Relaxed structures: TaSi2 on AlGaAs2(110)

The contact is strained to fit the semiconductor's face, in one or more orientations, and the learned potential PET-MAD chose the terminations. DFT then relaxed each cell, with the semiconductor's middle held.

A periodic cell with two interfaces (Al28As61Ga31Si59Ta33), relaxed in r2SCAN:
212
Lattice="8.0294 0 0 0 11.3334 0 1.3196 -1.9436 44.7778" pbc="T T T"
Al 2.007 2.833 0
Al 6.022 2.833 0
As 0 4.245 0
As 4.015 4.245 0
Al 2.007 8.5 0
Al 6.022 8.5 0
As 0 9.911 0
As 4.015 9.911 0
Ga 4.015 0 2.007
Ga 8.029 0 2.007
As 2.007 1.422 2.007
As 6.022 1.422 2.007
Ga 4.015 5.667 2.007
Ga 8.029 5.667 2.007
As 2.007 7.089 2.007
As 6.022 7.089 2.007
Al 2.007 2.833 4.015
Al 6.022 2.833 4.015
As 4.015 4.245 4.015
As 8.029 4.245 4.015
Al 2.007 8.5 4.015
Al 6.022 8.5 4.015
As 4.015 9.911 4.015
As 8.029 9.911 4.015
Ga 4.015 0 6.022
Ga 8.029 0 6.022
As 2.007 1.422 6.022
As 6.022 1.422 6.022
Ga 4.015 5.667 6.022
Ga 8.029 5.667 6.022
As 2.007 7.089 6.022
As 6.022 7.089 6.022
As 4.019 4.186 7.982
As 8.034 4.207 7.998
Al 6.001 8.533 8.008
Al 2.013 8.562 7.985
Al 2.002 2.783 8.067
Al 6.034 2.788 8.071
As 8.009 9.936 8.057
As 4.018 9.976 8.068
Ga 3.995 5.663 9.907
Ga 8.037 5.736 9.889
As 2.028 7.09 9.906
As 6.005 7.072 9.962
Ga 8.007 -0.063 10.149
Ga 4.046 0.024 10.143
As 1.969 1.362 10.119
As 6.055 1.442 10.173
As 3.887 4.199 11.849
As 8.014 4.438 11.931
Al 2.051 8.436 11.92
Al 1.862 2.867 12.044
Al 6.009 8.381 12.021
Al 6.007 3.039 12.078
As 4.064 9.84 12.079
As 8.065 9.797 12.151
Ga 3.683 5.426 13.915
Si 8.06 5.651 14.012
As 5.944 6.804 13.99
As 1.93 7.14 13.981
As 1.52 2.35 14.475
As 6.169 2.671 14.531
Ga 4.118 10.129 14.548
Ga 0.731 10.307 14.548
Si 3.866 2.599 15.421
Si 6.455 10.315 15.471
Ta 7.706 1.125 16.135
Ta 8.004 4.079 16.08
Ta 5.08 4.805 16.107
Ta 2.41 8.702 16.122
Ta 2.623 0.436 16.178
Ta 5.362 8.108 16.165
Si 7.918 8.327 16.742
Si 5.169 0.709 16.77
Si 2.476 4.622 16.764
Si 6.809 6.186 17.368
Si 3.642 6.689 17.386
Si 0.97 10.456 17.53
Si 1.364 2.407 17.558
Si 6.336 2.87 17.557
Si 4.045 9.995 17.555
Ta 3.853 2.667 18.128
Ta 1.202 6.445 18.185
Ta 6.524 10.192 18.201
Si 2.743 0.419 18.832
Si 7.638 1.098 18.83
Si 8.104 4.208 18.801
Si 4.969 4.929 18.767
Si 5.442 7.922 18.788
Si 2.289 8.686 18.822
Si 2.521 4.537 19.436
Si 5.191 0.769 19.477
Si 7.875 8.317 19.467
Ta 6.753 6.1 20.246
Ta 3.637 6.747 20.247
Ta 0.964 -0.805 20.278
Ta 1.389 2.334 20.271
Ta 6.324 2.978 20.259
Ta 4.073 9.886 20.272
Si 3.858 2.659 20.993
Si 1.181 6.43 20.997
Si 6.531 10.2 20.999
Si 2.708 0.491 21.688
Si 7.677 1.039 21.691
Si 8.067 4.266 21.689
Si 5.005 4.82 21.681
Si 5.389 8.033 21.683
Si 2.328 8.592 21.689
Ta 5.192 0.761 22.329
Ta 2.522 4.544 22.333
Ta 7.873 8.318 22.335
Si 0.932 -0.767 22.992
Si 1.429 2.299 22.996
Si 6.284 3.009 22.991
Si 6.782 6.067 22.985
Si 3.607 6.786 22.994
Si 4.108 9.842 22.992
Si 3.86 2.653 23.649
Si 1.176 6.433 23.662
Si 6.535 10.203 23.661
Ta 2.74 0.44 24.406
Ta 7.657 1.099 24.419
Ta 8.084 4.224 24.431
Ta 4.986 4.853 24.428
Ta 5.412 7.985 24.428
Ta 2.298 8.637 24.409
Si 5.201 0.765 25.169
Si 2.521 4.54 25.192
Si 7.869 8.312 25.189
Si 4.052 9.897 25.844
Si 0.985 -0.827 25.855
Si 1.38 2.368 25.864
Si 6.349 2.958 25.893
Si 6.714 6.122 25.901
Si 3.678 6.702 25.886
Ta 6.527 -1.123 26.466
Ta 3.87 2.657 26.47
Ta 1.181 6.432 26.498
Si 2.811 0.385 27.102
Si 7.604 1.124 27.127
Si 8.179 4.161 27.234
Si 5.458 7.948 27.191
Si 2.234 8.701 27.155
Si 4.907 4.884 27.31
Si 5.233 0.735 27.788
Si 2.511 4.487 27.818
Si 7.862 8.397 27.888
Ta 4.045 9.841 28.513
Ta 1.023 -0.699 28.561
Ta 1.416 2.17 28.556
Ta 6.38 2.995 28.623
Ta 6.78 6.099 28.561
Ta 3.582 6.8 28.581
Si 6.532 -1.14 29.247
Si 3.921 2.388 29.193
As 1.1 6.663 29.257
As 7.445 0.988 30.14
As 3.017 0.335 30.19
Ga 5.457 8.054 30.194
Ga 2.021 8.8 30.29
Ga 1.422 3.685 30.772
As 7.119 4.776 30.797
As 3.308 5.322 30.894
Ga 5.009 3.632 31.089
As 1.352 7.929 32.606
Al 3.181 0.897 32.691
Al 7.356 1.068 32.668
Al 7.351 6.441 32.718
As 5.43 7.931 32.69
As 1.321 2.424 32.884
Al 3.39 6.606 32.91
As 5.215 2.193 32.975
As 3.295 -0.598 34.639
As 7.37 -0.493 34.61
Ga 1.286 9.338 34.643
Ga 5.378 9.42 34.648
As 7.351 5.123 34.785
Ga 5.326 3.725 34.87
Ga 1.341 3.759 34.886
As 3.346 5.149 34.857
Al 3.327 0.835 36.697
Al 7.355 0.856 36.708
As 1.302 7.988 36.722
As 5.342 8.022 36.711
As 1.332 2.26 36.796
As 5.338 2.251 36.799
Al 3.334 6.61 36.789
Al 7.327 6.578 36.756
As 3.327 -0.521 38.756
As 7.342 -0.521 38.756
Ga 1.32 3.723 38.756
Ga 5.334 3.723 38.756
As 3.327 5.145 38.756
As 7.342 5.145 38.756
Ga 1.32 9.39 38.756
Ga 5.334 9.39 38.756
Al 3.327 0.89 40.763
Al 7.342 0.89 40.763
As 1.32 2.301 40.763
As 5.334 2.301 40.763
Al 3.327 6.556 40.763
Al 7.342 6.556 40.763
As 1.32 7.968 40.763
As 5.334 7.968 40.763
As 3.327 -0.521 42.771
As 7.342 -0.521 42.771
Ga 1.32 3.723 42.771
Ga 5.334 3.723 42.771
As 3.327 5.145 42.771
As 7.342 5.145 42.771
Ga 1.32 9.39 42.771
Ga 5.334 9.39 42.771
